Relaxed point defects in BaTe (P63/mmc)

Each is one defect in a periodic cell, named by the atoms that it adds and removes. Nearby atoms may have rearranged, and its site needn't be the most stable one. Unless it was free, the lattice is the bulk crystal's, which may come from another functional.

One Te vacancy (Ba24Te23, charge +2), relaxed in r2SCAN+rVV10:
47
Lattice="-4.8807 8.4535 0 12.2016 4.2268 0 -4.8807 0 -16.7103" pbc="T T T"
Ba -0.032 8.458 -16.692
Te -0.059 2.83 -14.655
Te -7.331 7.042 -14.659
Te -2.477 6.984 -14.656
Te 0.053 11.325 -14.652
Te 2.497 7.062 -14.65
Ba -0.018 5.641 -12.516
Ba -2.418 9.866 -12.541
Ba 2.445 9.865 -12.494
Ba -2.272 1.326 -12.416
Ba 4.681 5.528 -12.393
Ba -4.881 5.823 -12.415
Te 7.315 7.043 -10.771
Te 0.047 2.818 -10.396
Te 4.859 2.784 -10.378
Te 2.397 7.044 -10.372
Te -2.432 7.083 -10.398
Te 4.894 11.282 -10.353
Ba -2.439 4.232 -8.383
Ba 7.302 4.246 -8.37
Ba 4.888 8.432 -8.362
Ba 2.436 4.221 -8.297
Ba -4.848 8.471 -8.295
Ba -0.013 8.452 -8.301
Te -2.449 1.423 -6.335
Te -4.879 5.62 -6.322
Te -0.021 5.618 -6.282
Te 4.897 5.642 -6.307
Te 2.459 9.877 -6.334
Te -2.435 9.868 -6.244
Ba -0.008 2.82 -4.182
Ba 4.903 2.816 -4.19
Ba -2.431 7.044 -4.207
Ba 7.349 7.034 -4.244
Ba 2.441 7.063 -4.206
Ba 4.853 11.289 -4.233
Te 4.939 5.679 -2.09
Te 7.269 9.844 -2.116
Te 2.447 9.868 -2.055
Te 2.409 1.425 -2.013
Te -0.003 5.605 -2.009
Te 9.791 5.657 -2.016
Ba 2.59 4.31 -0.146
Ba 9.626 8.524 -0.128
Ba 7.317 12.548 -0.127
Ba 7.339 4.225 -0.001
Ba -0.001 8.463 -0.015

One Te vacancy (Ba24Te23, charge +1, atomic moments summing to 0.2 μB), relaxed in r2SCAN+rVV10:
47
Lattice="-4.8807 8.4535 0 12.2016 4.2268 0 -4.8807 0 -16.7103" pbc="T T T"
Ba -0.012 8.457 -16.707
Te -0.028 2.825 -14.658
Te -7.328 7.044 -14.661
Te -2.454 7.022 -14.659
Te 2.466 7.053 -14.658
Te 0.02 11.298 -14.657
Ba -2.383 1.382 -12.5
Ba -0.004 5.64 -12.527
Ba 4.809 5.602 -12.489
Ba -4.882 5.701 -12.501
Ba -2.433 9.867 -12.538
Ba 2.439 9.863 -12.518
Te 7.323 7.047 -10.572
Te 0.011 2.815 -10.416
Te 4.87 2.816 -10.405
Te 2.432 7.04 -10.402
Te -2.446 7.058 -10.417
Te 4.897 11.284 -10.404
Ba -2.442 4.23 -8.372
Ba 7.315 4.236 -8.366
Ba 4.886 8.448 -8.362
Ba 2.436 4.224 -8.333
Ba -4.864 8.465 -8.33
Ba -0.006 8.453 -8.341
Te -2.448 1.418 -6.314
Te -4.879 5.63 -6.307
Te -0.011 5.629 -6.297
Te 4.892 5.641 -6.306
Te -2.433 9.864 -6.277
Te 2.449 9.868 -6.321
Ba -0.001 2.821 -4.185
Ba 4.892 2.82 -4.186
Ba -2.433 7.046 -4.193
Ba 7.327 7.045 -4.199
Ba 2.441 7.052 -4.195
Ba 4.875 11.277 -4.202
Te 4.881 5.643 -2.06
Te 2.446 9.865 -2.061
Te 7.325 9.871 -2.052
Te 2.429 1.418 -2.043
Te 0 5.627 -2.041
Te 9.772 5.644 -2.043
Ba 2.474 4.25 -0.044
Ba 7.323 4.227 -0.008
Ba 0.001 8.462 -0.014
Ba 9.733 8.469 -0.039
Ba 7.319 12.662 -0.036

One Ba vacancy (Ba23Te24, charge -2), relaxed in r2SCAN+rVV10:
47
Lattice="-4.8807 8.4535 0 12.2016 4.2268 0 -4.8807 0 -16.7103" pbc="T T T"
Ba -4.868 0.006 -16.704
Te 0.002 2.806 -14.67
Te 2.442 7.042 -14.663
Te -2.444 7.052 -14.665
Te -4.909 2.837 -14.612
Te -7.283 7.023 -14.642
Te -0.017 11.26 -14.648
Ba 0.005 5.637 -12.564
Ba -2.452 1.401 -12.537
Ba -4.873 5.637 -12.508
Ba 4.865 5.627 -12.523
Ba -2.439 9.859 -12.545
Ba 2.438 9.86 -12.54
Te -0.019 2.838 -10.459
Te 4.891 2.809 -10.405
Te -2.395 7.03 -10.431
Te 7.315 7.034 -10.404
Te 2.438 7.057 -10.418
Te 4.855 11.263 -10.419
Ba 2.415 4.21 -8.355
Ba -4.866 8.458 -8.369
Ba -2.475 4.203 -8.271
Ba 7.33 4.257 -8.266
Ba 4.915 8.444 -8.274
Ba 0.005 8.45 -8.324
Te 4.8 5.586 -6.355
Te -2.365 1.37 -6.348
Te 0.006 5.636 -6.291
Te -4.875 5.713 -6.349
Te -2.425 9.859 -6.286
Te 2.44 9.853 -6.293
Ba -0.077 2.791 -4.182
Ba 4.909 2.891 -4.178
Ba -2.497 6.987 -4.182
Ba 2.523 7.028 -4.18
Ba 4.926 11.292 -4.18
Te 2.45 1.409 -2.08
Te 0.003 5.639 -2.072
Te 2.44 9.856 -2.067
Te 4.8 5.591 -2.003
Te 9.831 5.599 -2.016
Te 7.327 9.939 -2.014
Ba 7.329 4.258 -0.092
Ba 4.913 8.445 -0.088
Ba 9.728 8.432 -0.091
Ba 2.412 4.21 -0.008
Ba 0 8.452 -0.039

One Ba vacancy (Ba23Te24, charge -1, atomic moments summing to 0.6 μB), relaxed in r2SCAN+rVV10:
47
Lattice="-4.8807 8.4535 0 12.2016 4.2268 0 -4.8807 0 -16.7103" pbc="T T T"
Te 0 2.813 -14.661
Te -7.3 7.023 -14.651
Te 2.442 7.044 -14.669
Te -2.444 7.05 -14.657
Te -0.007 11.268 -14.663
Te -4.911 2.827 -14.622
Ba 0.006 5.641 -12.56
Ba -2.436 9.859 -12.552
Ba -2.456 1.397 -12.536
Ba -4.875 5.64 -12.512
Ba 4.859 5.627 -12.522
Ba 2.437 9.86 -12.536
Te -0.021 2.825 -10.448
Te 4.883 2.81 -10.41
Te -2.408 7.032 -10.42
Te 7.317 7.035 -10.409
Te 2.435 7.053 -10.418
Te 4.864 11.27 -10.409
Ba 2.415 4.215 -8.353
Ba -4.858 8.46 -8.367
Ba -2.471 4.211 -8.283
Ba 7.321 4.249 -8.283
Ba 4.904 8.438 -8.285
Ba 0.012 8.451 -8.329
Te -2.369 1.386 -6.32
Te 0.004 5.636 -6.297
Te 4.81 5.595 -6.347
Te -4.875 5.71 -6.314
Te -2.423 9.858 -6.29
Te 2.442 9.856 -6.299
Ba -0.035 2.808 -4.181
Ba 4.911 2.881 -4.181
Ba -2.464 7.003 -4.177
Ba 2.507 7.031 -4.181
Ba 4.898 11.279 -4.18
Te 2.455 1.404 -2.071
Te 0.003 5.637 -2.062
Te 2.438 9.854 -2.064
Te 4.804 5.591 -2.022
Te 9.829 5.6 -2.047
Te 7.325 9.918 -2.041
Ba 7.319 4.248 -0.079
Ba 4.9 8.433 -0.078
Ba 9.733 8.431 -0.079
Ba 0.02 0.009 0.002
Ba 2.414 4.215 -0.007
Ba 0.007 8.453 -0.031

One interstitial Ba atom (Ba25Te24, charge +1, atomic moments summing to 0.3 μB), loosely relaxed in r2SCAN+rVV10:
49
Lattice="-4.8807 8.4535 0 12.2016 4.2268 0 -4.8807 0 -16.7103" pbc="T T T"
Te 2.293 6.968 -14.821
Te 0.165 2.889 -14.743
Te -2.481 7.049 -14.669
Te 0.062 11.303 -14.667
Te -4.868 2.75 -14.626
Te -7.383 7.09 -14.635
Ba -1.973 1.655 -12.556
Ba 7.33 4.241 -12.561
Ba -4.931 5.62 -12.555
Ba -0.072 5.645 -12.554
Ba 4.435 5.834 -12.55
Ba 2.439 9.395 -12.552
Ba -2.364 9.859 -12.554
Te 7.335 6.976 -10.483
Te 4.824 11.322 -10.478
Te 0.162 2.886 -10.365
Te 4.947 2.85 -10.439
Te -2.48 7.05 -10.438
Te 2.289 6.97 -10.282
Ba -2.427 4.229 -8.368
Ba -4.885 8.458 -8.355
Ba 4.871 8.454 -8.392
Ba 2.498 4.21 -8.254
Ba -0.066 8.471 -8.309
Ba 7.336 4.231 -8.244
Te -4.89 5.627 -6.357
Te -2.418 1.425 -6.312
Te -0.004 5.631 -6.314
Te 4.902 5.673 -6.304
Te -2.467 9.845 -6.282
Te 2.445 9.835 -6.322
Ba 0.01 2.841 -4.193
Ba 4.883 2.824 -4.199
Ba -2.438 7.028 -4.195
Ba 2.433 7.031 -4.189
Ba 7.328 7.061 -4.201
Ba 4.891 11.266 -4.217
Te 2.458 1.422 -2.085
Te 4.882 5.632 -2.081
Te 9.783 5.673 -2.105
Te 7.322 9.844 -2.08
Te 2.423 9.854 -2.112
Te -0.007 5.631 -2.033
Ba -4.869 8.462 -0.154
Ba 7.382 4.215 -0.144
Ba 4.819 8.467 -0.085
Ba 2.457 4.232 -0.03
Ba -0.005 8.462 -0.041
Ba 9.751 8.451 -0.007

Te in place of one Ba atom (Ba23Te25, charge +2), relaxed in r2SCAN+rVV10:
48
Lattice="-4.8807 8.4535 0 12.2016 4.2268 0 -4.8807 0 -16.7103" pbc="T T T"
Ba 2.448 4.225 -16.701
Ba -0.013 8.464 -16.704
Te -4.888 2.5 -14.868
Te -7.596 7.195 -14.865
Te 0.291 11.443 -14.855
Te 0.026 2.815 -14.657
Te -2.478 7.031 -14.658
Te 2.434 7.055 -14.669
Ba -2.425 1.417 -12.547
Ba -4.875 5.64 -12.53
Ba 0 5.632 -12.515
Ba 4.858 5.64 -12.538
Ba -2.466 9.849 -12.511
Ba 2.436 9.852 -12.531
Te 4.862 2.81 -10.492
Te 7.334 7.072 -10.506
Te 4.925 11.277 -10.492
Te -0.003 2.796 -10.395
Te -2.485 7.037 -10.411
Te 2.439 7.049 -10.41
Ba 2.446 4.23 -8.358
Ba 7.325 4.226 -8.409
Ba -0.002 8.453 -8.362
Ba 4.885 8.46 -8.379
Ba -2.442 4.222 -8.345
Ba -4.881 8.458 -8.312
Te 0.003 5.633 -6.311
Te 4.93 5.646 -6.309
Te 2.448 9.887 -6.326
Te -2.484 1.407 -6.227
Te -4.89 5.611 -6.219
Te -2.416 9.874 -6.225
Ba 0.008 2.828 -4.19
Ba 4.913 2.834 -4.212
Ba -2.415 7.041 -4.182
Ba 2.442 7.05 -4.207
Ba 7.316 7.046 -4.19
Ba 4.869 11.265 -4.175
Te 0.008 5.624 -2.052
Te 4.921 5.649 -2.064
Te 2.417 9.866 -2.064
Te 2.149 1.235 -1.861
Te 10.046 5.482 -1.852
Te 7.329 10.173 -1.857
Ba -2.44 4.226 -0.004
Ba 2.457 4.216 -0.016
Te -4.879 8.453 -0.006
Ba -0.004 8.455 -0.02

Te in place of one Ba atom (Ba23Te25, charge -2), relaxed in r2SCAN+rVV10:
48
Lattice="-4.8807 8.4535 0 12.2016 4.2268 0 -4.8807 0 -16.7103" pbc="T T T"
Ba -2.59 3.983 -16.664
Te -4.18 0.755 -15.024
Te -5.327 3.463 -14.671
Te -7.153 6.743 -14.655
Te -2.463 6.975 -14.678
Te 2.391 7.009 -14.735
Te -0.183 11.108 -14.672
Te 0.013 2.801 -14.649
Ba 4.997 5.55 -12.766
Ba 2.44 9.927 -12.712
Ba 0.028 5.634 -12.604
Ba -2.445 9.813 -12.567
Ba -2.311 1.369 -12.421
Ba -4.797 5.741 -12.342
Te 2.51 7.05 -10.532
Te 4.921 2.814 -10.446
Te 0.073 2.861 -10.388
Te 7.377 7.019 -10.446
Te -2.333 7.058 -10.36
Te 4.878 11.268 -10.37
Ba -2.409 4.219 -8.352
Ba 2.487 4.247 -8.415
Ba 7.314 4.215 -8.384
Ba 4.898 8.415 -8.42
Ba -4.843 8.465 -8.352
Ba 0.087 8.451 -8.394
Te -2.43 1.401 -6.377
Te -4.886 5.629 -6.398
Te -2.404 9.858 -6.385
Te 0.027 5.617 -6.322
Te 4.865 5.623 -6.347
Te 2.476 9.83 -6.34
Ba -0.004 2.754 -4.152
Ba 4.881 2.797 -4.204
Ba -2.483 7.027 -4.189
Ba 2.426 7.006 -4.163
Ba 7.262 7.017 -4.215
Ba 4.835 11.292 -4.2
Te 2.498 1.378 -2.203
Te 9.668 5.625 -2.179
Te 7.155 9.843 -2.238
Te 4.781 5.549 -2.05
Te -0.027 5.602 -2.103
Te 2.379 9.811 -2.096
Ba 9.505 8.473 -0.289
Ba 7.355 4.187 -0.056
Ba 4.829 8.432 -0.056
Ba -0.125 8.419 -0.007

Te in place of one Ba atom (Ba23Te25, charge -4), relaxed in r2SCAN+rVV10:
48
Lattice="-4.8807 8.4535 0 12.2016 4.2268 0 -4.8807 0 -16.7103" pbc="T T T"
Ba -2.519 4.152 -16.655
Ba -4.862 0.08 -16.625
Te -2.401 7.053 -14.754
Te 2.435 7.044 -14.725
Te 0.031 11.183 -14.698
Te -0.03 2.745 -14.645
Te -7.259 7.029 -14.583
Te -4.912 2.833 -14.506
Ba 0.029 5.663 -12.639
Ba -2.41 9.825 -12.646
Ba -2.474 1.352 -12.464
Ba -4.849 5.64 -12.476
Ba 4.84 5.605 -12.503
Ba 2.463 9.811 -12.539
Te 0 2.855 -10.561
Te -2.362 7.05 -10.507
Te 0.007 11.203 -10.479
Te 2.47 7.055 -10.399
Te 4.885 11.149 -10.355
Te 7.267 7.046 -10.335
Ba -4.858 8.537 -8.466
Ba 2.381 4.161 -8.447
Ba -2.419 4.218 -8.348
Ba 7.338 4.18 -8.312
Ba 0.002 8.426 -8.342
Ba 5.099 8.354 -7.706
Te 4.741 5.231 -6.479
Te -4.526 5.977 -6.477
Te -2.374 1.392 -6.42
Te 0.048 5.592 -6.338
Te -2.468 9.868 -6.333
Te 2.322 9.859 -6.338
Ba -0.101 2.773 -4.198
Ba 4.858 2.774 -4.186
Ba 2.576 6.96 -4.189
Ba -2.335 7.067 -4.193
Te 5.61 8.105 -4.183
Ba 4.941 11.309 -4.184
Te 2.4 1.419 -2.066
Te 0.041 5.587 -2.052
Te 9.826 5.628 -1.964
Te 2.327 9.866 -2.031
Te 4.748 5.235 -1.886
Te 7.669 10.199 -1.903
Ba 5.093 8.36 -0.645
Ba 7.349 4.185 -0.058
Ba -0.02 8.423 -0.052
Ba -2.423 4.221 -0.038

Te in place of one Ba atom (Ba23Te25, charge -1, atomic moments summing to 0.6 μB), relaxed in r2SCAN+rVV10:
48
Lattice="-4.8807 8.4535 0 12.2016 4.2268 0 -4.8807 0 -16.7103" pbc="T T T"
Te -4.421 0.284 -14.984
Te -0.029 2.796 -14.687
Te -5.118 3.168 -14.685
Te -7.128 6.676 -14.681
Te -2.453 7.035 -14.684
Te 2.421 7.027 -14.708
Te -0.103 11.222 -14.696
Ba 0.013 5.647 -12.605
Ba 4.905 5.614 -12.601
Ba -2.449 9.849 -12.562
Ba 2.436 9.896 -12.612
Ba -2.41 1.423 -12.495
Ba -4.79 5.684 -12.376
Te 2.456 7.057 -10.47
Te 0.024 2.848 -10.439
Te 4.884 2.815 -10.433
Te 7.347 7.032 -10.423
Te -2.358 7.071 -10.395
Te 4.884 11.296 -10.428
Ba -2.417 4.23 -8.351
Ba 2.441 4.237 -8.388
Ba 7.314 4.216 -8.375
Ba -4.855 8.472 -8.372
Ba 0.04 8.459 -8.36
Ba 4.882 8.454 -8.396
Te -2.427 1.399 -6.383
Te -4.879 5.649 -6.394
Te 4.856 5.635 -6.359
Te -2.428 9.866 -6.362
Te 0.002 5.627 -6.314
Te 2.461 9.851 -6.331
Ba -0.008 2.762 -4.161
Ba 4.874 2.816 -4.202
Ba 2.428 7.033 -4.196
Ba 7.296 7.039 -4.238
Ba -2.486 7.059 -4.17
Ba 4.878 11.272 -4.197
Te 9.685 5.591 -2.185
Te 7.241 9.841 -2.189
Te 2.476 1.424 -2.135
Te -0.017 5.62 -2.114
Te 4.832 5.622 -2.088
Te 2.408 9.833 -2.093
Ba 9.606 8.38 -0.268
Ba 2.389 4.161 -0.063
Ba 7.335 4.225 -0.089
Ba -0.079 8.435 -0.062
Ba 4.886 8.471 -0.079

Te in place of one Ba atom (Ba23Te25, charge -3, atomic moments summing to 0.6 μB), relaxed in r2SCAN+rVV10:
48
Lattice="-4.8807 8.4535 0 12.2016 4.2268 0 -4.8807 0 -16.7103" pbc="T T T"
Ba 2.439 12.67 -16.688
Ba -2.568 4.107 -16.649
Te -2.422 7.03 -14.741
Te 2.438 7.035 -14.703
Te 0.02 11.152 -14.697
Te -0.029 2.748 -14.643
Te -4.95 2.772 -14.559
Te -7.281 6.997 -14.63
Ba 0.027 5.665 -12.619
Ba -2.413 9.831 -12.613
Ba -2.458 1.366 -12.497
Ba -4.856 5.621 -12.506
Ba 4.849 5.592 -12.507
Ba 2.465 9.83 -12.531
Te 0.037 2.901 -10.534
Te -2.36 7.052 -10.498
Te 4.905 2.784 -10.433
Te 7.301 7.047 -10.368
Te 2.511 7.082 -10.378
Te 4.892 11.212 -10.376
Ba -4.832 8.588 -8.474
Ba 2.441 4.217 -8.385
Ba -2.394 4.229 -8.339
Ba 7.346 4.24 -8.287
Ba 0.01 8.439 -8.334
Ba 5.045 8.459 -7.976
Te -4.579 5.976 -6.542
Te -2.356 1.398 -6.405
Te 4.803 5.452 -6.36
Te 0.075 5.624 -6.302
Te -2.428 9.9 -6.315
Te 2.366 9.879 -6.321
Ba -0.091 2.775 -4.196
Ba 4.873 2.808 -4.164
Ba -2.383 7.04 -4.227
Ba 4.925 11.258 -4.246
Ba 2.589 7.016 -4.118
Te 5.826 7.981 -4.126
Te 2.396 1.363 -2.08
Te 0.008 5.6 -2.062
Te 9.825 5.573 -2.01
Te 2.36 9.855 -2.042
Te 7.473 10.027 -2.038
Te 4.707 5.226 -1.826
Ba 4.971 8.311 -0.399
Ba 7.349 4.18 -0.053
Ba 9.745 8.401 -0.088
Ba -0.023 8.426 -0.045

Ba in place of one Te atom (Ba25Te23, charge +2, atomic moments summing to 0.5 μB), relaxed in r2SCAN+rVV10:
48
Lattice="-4.8807 8.4535 0 12.2016 4.2268 0 -4.8807 0 -16.7103" pbc="T T T"
Ba 2.571 4.215 -16.656
Ba -4.915 8.424 -16.652
Ba -0.154 8.453 -16.671
Ba 2.429 12.289 -16.669
Ba -4.841 3.188 -16.237
Te 0.128 2.767 -14.603
Te -7.256 6.808 -14.632
Te -2.547 6.853 -14.638
Te 2.279 7.015 -14.617
Te 0.019 11.191 -14.583
Ba -2.359 1.341 -12.528
Ba -0.025 5.581 -12.458
Ba 4.776 5.591 -12.507
Ba -2.418 9.804 -12.461
Ba 2.429 9.81 -12.429
Ba -4.881 5.694 -12.334
Te 7.33 7.001 -10.564
Te 0.003 2.788 -10.388
Te 4.856 2.817 -10.379
Te -2.418 7.045 -10.357
Te 2.425 7.015 -10.367
Te 4.881 11.294 -10.371
Ba -2.433 4.229 -8.355
Ba 7.304 4.229 -8.371
Ba 4.881 8.45 -8.356
Ba 2.424 4.221 -8.313
Ba -4.857 8.469 -8.328
Ba 0.005 8.458 -8.317
Te -2.414 1.426 -6.308
Te 4.899 5.649 -6.305
Te -4.888 5.682 -6.311
Te 2.432 9.867 -6.307
Te -0.024 5.662 -6.23
Te -2.429 9.858 -6.216
Ba 7.411 7.103 -4.337
Ba 4.768 11.342 -4.253
Ba 0.019 2.849 -4.206
Ba 4.892 2.84 -4.204
Ba -2.461 7.075 -4.156
Ba 2.473 7.075 -4.187
Te 5.184 5.77 -2.189
Te 7.059 9.888 -2.231
Te 2.357 9.88 -2.038
Te 0.001 5.581 -1.922
Te 9.961 5.73 -1.882
Te 2.296 1.509 -1.832
Ba 9.134 8.557 -0.167
Ba 3.122 4.418 -0.147

Ba in place of one Te atom (Ba25Te23, charge +4), relaxed in r2SCAN+rVV10:
48
Lattice="-4.8807 8.4535 0 12.2016 4.2268 0 -4.8807 0 -16.7103" pbc="T T T"
Ba 2.556 4.191 -16.695
Ba -0.034 8.44 -16.673
Ba -5.933 3.505 -14.723
Te -7.194 6.747 -14.679
Te 2.815 7.108 -14.692
Te 0.082 2.777 -14.636
Te -2.433 6.883 -14.626
Te 0.168 11.296 -14.613
Ba -2.168 1.262 -12.495
Ba 0.011 5.611 -12.482
Ba -2.327 9.804 -12.497
Ba 2.495 9.827 -12.402
Ba 4.429 5.231 -12.205
Ba -4.739 6.151 -12.174
Te 7.192 7.081 -11.473
Te 0.064 2.792 -10.419
Te 2.344 7.025 -10.31
Te -2.28 7.119 -10.271
Te 4.856 11.356 -10.298
Te 0.01 11.093 -10.239
Ba 4.843 8.455 -8.361
Ba 7.28 4.229 -8.318
Ba -2.339 4.273 -8.324
Ba -4.829 8.511 -8.254
Ba 2.428 4.178 -8.236
Ba 0.026 8.399 -8.152
Te -2.447 1.49 -6.353
Te -4.883 5.628 -6.394
Te 4.883 5.656 -6.316
Te 2.453 9.867 -6.311
Te 0.017 5.576 -6.158
Te -2.418 9.852 -6.185
Ba 7.323 7.056 -4.342
Ba 4.725 11.4 -4.335
Ba 4.909 2.817 -4.15
Ba -2.436 7.043 -4.227
Ba 0.044 2.765 -4.123
Ba 2.489 7.05 -4.13
Te 6.962 9.965 -2.364
Te 5.073 5.697 -2.071
Te 9.869 5.653 -1.956
Te 2.464 9.859 -2.03
Te 2.455 1.351 -1.934
Te 0.033 5.466 -1.856
Ba 9.262 8.663 -0.688
Ba 2.79 4.261 -0.16
Ba 7.374 12.433 -0.157
Ba 0.077 8.398 0.001

Ba in place of one Te atom (Ba25Te23, charge -2, atomic moments summing to 0.5 μB), relaxed in r2SCAN+rVV10:
48
Lattice="-4.8807 8.4535 0 12.2016 4.2268 0 -4.8807 0 -16.7103" pbc="T T T"
Ba -2.463 4.213 -16.661
Ba 4.917 8.426 -16.599
Te 0.148 2.879 -14.679
Te -2.481 7.141 -14.719
Te 2.295 7.115 -14.654
Te -7.415 7.228 -14.711
Te 0.13 11.435 -14.701
Ba -4.938 1.547 -14.044
Ba -4.894 5.603 -12.65
Ba -0.124 5.683 -12.579
Ba -2.344 9.903 -12.58
Ba 2.48 9.933 -12.507
Ba -1.948 1.366 -12.357
Ba 4.354 5.602 -12.326
Te 7.327 6.93 -10.671
Te -2.492 7.088 -10.462
Te 4.845 2.801 -10.361
Te 4.972 11.233 -10.39
Te 0.176 2.927 -10.349
Te 2.259 7.14 -10.31
Ba -2.46 4.234 -8.463
Ba 7.353 4.22 -8.464
Ba 4.922 8.426 -8.447
Ba 2.468 4.291 -8.272
Ba -4.856 8.48 -8.347
Ba -0.097 8.493 -8.302
Te -2.45 1.434 -6.375
Te -4.864 5.624 -6.372
Te 2.467 9.864 -6.36
Te -0.049 5.65 -6.316
Te 4.923 5.658 -6.334
Te -2.478 9.909 -6.276
Ba 7.317 7.038 -4.253
Ba 4.892 11.277 -4.257
Ba -0.026 2.873 -4.197
Ba 4.913 2.854 -4.217
Ba -2.435 7.055 -4.204
Ba 2.429 7.069 -4.196
Te 2.49 1.475 -2.165
Te 4.856 5.656 -2.065
Te 9.731 5.68 -2.149
Te 7.359 9.77 -2.141
Te 2.45 9.921 -2.101
Te -0.008 5.672 -2.04
Ba -4.856 8.376 -0.397
Ba 7.361 4.325 -0.04
Ba -0.03 8.54 -0.046
Ba 4.859 8.52 -0.041

Ba in place of one Te atom (Ba25Te23, charge +3, atomic moments summing to 0.2 μB), relaxed in r2SCAN+rVV10:
48
Lattice="-4.8807 8.4535 0 12.2016 4.2268 0 -4.8807 0 -16.7103" pbc="T T T"
Ba 0.007 8.417 -16.697
Te 0.1 2.773 -14.662
Te -7.187 6.807 -14.681
Te 2.796 7.06 -14.67
Te -2.436 6.888 -14.633
Te 0.144 11.271 -14.624
Ba -5.988 3.565 -14.293
Ba -2.325 1.356 -12.616
Ba 0.027 5.601 -12.521
Ba -2.34 9.811 -12.538
Ba 2.481 9.828 -12.437
Ba 4.519 5.22 -12.175
Ba -4.738 6.234 -12.14
Te 7.184 7.182 -11.041
Te 0.03 2.767 -10.471
Te 2.363 7.011 -10.337
Te -2.253 7.129 -10.275
Te 4.818 11.419 -10.341
Te 0.005 11.071 -10.245
Ba -2.399 4.229 -8.383
Ba 4.861 8.469 -8.392
Ba 2.408 4.159 -8.271
Ba 7.27 4.245 -8.315
Ba -4.841 8.513 -8.268
Ba 0.052 8.383 -8.155
Te -2.462 1.461 -6.357
Te -4.881 5.619 -6.399
Te 4.863 5.657 -6.34
Te 2.477 9.875 -6.317
Te -0.001 5.539 -6.234
Te -2.407 9.845 -6.231
Ba 7.3 7.047 -4.299
Ba 4.807 11.331 -4.309
Ba 0.045 2.754 -4.166
Ba 4.926 2.81 -4.163
Ba -2.424 7.021 -4.249
Ba 2.48 7.035 -4.161
Te 7.1 9.964 -2.256
Te 2.512 1.324 -2.055
Te 4.988 5.641 -2.058
Te 9.809 5.608 -2.075
Te 2.503 9.838 -2.052
Te 0.06 5.547 -2.011
Ba 9.447 8.593 -0.605
Ba 2.623 4.154 -0.113
Ba -4.803 8.403 -0.085
Ba 7.419 4.181 -0.021
Ba 0.082 8.403 -0.037

Ba in place of one Te atom (Ba25Te23, charge +1, atomic moments summing to 0.9 μB), loosely relaxed in r2SCAN+rVV10:
48
Lattice="-4.8807 8.4535 0 12.2016 4.2268 0 -4.8807 0 -16.7103" pbc="T T T"
Ba 2.539 4.233 -16.656
Ba -0.082 8.457 -16.665
Ba -4.914 8.451 -16.623
Ba -4.825 2.848 -16.411
Te 0.071 2.824 -14.597
Te -7.35 7.017 -14.596
Te 2.339 7.027 -14.602
Te -2.458 7.076 -14.588
Te -0.023 11.203 -14.576
Ba -2.411 1.413 -12.52
Ba -0.026 5.635 -12.47
Ba 4.835 5.612 -12.532
Ba -4.877 5.655 -12.507
Ba 2.426 9.841 -12.457
Ba -2.438 9.857 -12.463
Te 7.318 7.038 -10.526
Te -0.005 2.82 -10.373
Te 4.862 2.825 -10.367
Te -2.443 7.044 -10.378
Te 2.436 7.022 -10.37
Te 4.903 11.288 -10.394
Ba -2.449 4.239 -8.359
Ba 7.318 4.233 -8.375
Ba 4.891 8.451 -8.362
Ba 2.43 4.226 -8.309
Ba -0.004 8.448 -8.322
Ba -4.852 8.458 -8.346
Te -2.402 1.408 -6.325
Te 4.89 5.635 -6.294
Te -4.877 5.665 -6.306
Te 2.434 9.861 -6.297
Te -0.014 5.647 -6.224
Te -2.431 9.851 -6.226
Ba 7.406 7.03 -4.299
Ba 0.012 2.82 -4.217
Ba 4.881 2.816 -4.162
Ba 2.461 7.058 -4.152
Ba 4.805 11.315 -4.218
Ba -2.438 7.055 -4.144
Te 7.151 9.785 -2.237
Te 5.096 5.716 -2.147
Te 9.877 5.696 -1.957
Te 2.39 9.868 -2.026
Te 2.358 1.45 -1.905
Te -0.001 5.549 -1.9
Ba 2.938 4.504 -0.026
Ba 9.307 8.605 -0.035
Ba 7.249 12.227 -0.02

Ba in place of one Te atom (Ba25Te23, charge -1, atomic moments summing to 0.2 μB), relaxed in r2SCAN+rVV10:
48
Lattice="-4.8807 8.4535 0 12.2016 4.2268 0 -4.8807 0 -16.7103" pbc="T T T"
Ba -2.449 4.204 -16.636
Ba 4.891 8.431 -16.621
Te 0.185 2.888 -14.681
Te -2.48 7.132 -14.724
Te 2.27 7.128 -14.681
Te -7.399 7.181 -14.699
Te 0.141 11.466 -14.704
Ba -4.85 1.415 -13.943
Ba -4.894 5.603 -12.652
Ba -0.117 5.685 -12.581
Ba -2.338 9.885 -12.573
Ba 2.47 9.9 -12.514
Ba -1.864 1.372 -12.381
Ba 4.297 5.619 -12.355
Te 7.327 6.904 -10.684
Te -2.496 7.082 -10.458
Te 4.864 2.823 -10.383
Te 4.956 11.236 -10.418
Te 0.189 2.934 -10.343
Te 2.245 7.156 -10.305
Ba -2.455 4.24 -8.46
Ba 7.353 4.212 -8.447
Ba 4.905 8.444 -8.432
Ba -4.862 8.478 -8.363
Ba 2.478 4.304 -8.283
Ba -0.111 8.51 -8.314
Te -2.449 1.437 -6.373
Te -4.869 5.632 -6.363
Te 2.396 1.464 -6.279
Te -0.046 5.664 -6.326
Te 4.924 5.668 -6.333
Te 2.45 9.86 -6.348
Ba 4.882 11.28 -4.261
Ba -0.031 2.891 -4.212
Ba 4.904 2.873 -4.214
Ba 7.31 7.04 -4.242
Ba -2.431 7.054 -4.206
Ba 2.427 7.063 -4.18
Te 2.463 1.482 -2.161
Te 9.745 5.674 -2.154
Te 4.851 5.669 -2.059
Te 7.352 9.778 -2.145
Te 2.43 9.928 -2.108
Te -0.013 5.66 -2.029
Ba -4.852 8.371 -0.389
Ba 7.359 4.328 -0.049
Ba -0.036 8.537 -0.036
Ba 4.838 8.535 -0.046
